Relaxed structures: Pt7Sb with Pb on 1 of 3 Sb sites

The cell and atoms relaxed within their starting symmetry. The learned potential PET-MAD chose the sites of any additives.

The crystal (PbPt21Sb2), relaxed in r2SCAN:
{"group": "Immm", "cell": {"a": 5.663, "b": 7.987, "c": 16.979}, "sites": [["Pb", "2a", 0, 0, 0], ["Pt", "2b", 0, 0.5, 0.5], ["Pt", "2c", 0, 0, 0.5], ["Pt", "2d", 0, 0.5, 0], ["Pt", "4i", 0, 0, 0.1684], ["Pt", "4j", 0, 0.5, 0.1685], ["Pt", "4j", 0, 0.5, 0.3347], ["Pt", "8k", 0.25, 0.25, 0.25], ["Pt", "16o", 0.2485, 0.246, 0.4156], ["Sb", "4i", 0, 0, 0.3333]]}
